Relaxed structures: bilayer Li2TeO3

The layers stand free in vacuum.

One layer alone (4 Li, 6 O and 2 Te atoms), relaxed in r2SCAN+rVV10:
12
Lattice="5.0355 -0.0043 0 -2.5218 4.7355 0 0 0 25.92" pbc="T T F"
Te 4.488 0.903 14.121
O 2.667 0.904 14.475
O -0.006 2.326 15.201
O 2.508 4.221 15.203
Li 1.935 2.397 15.389
Li -0.586 4.149 15.391
Li 0.025 2.398 17.186
Li 2.539 4.146 17.188
O 1.966 2.322 17.375
O -0.555 4.221 17.375
O 4.328 0.903 18.103
Te 2.508 0.904 18.457
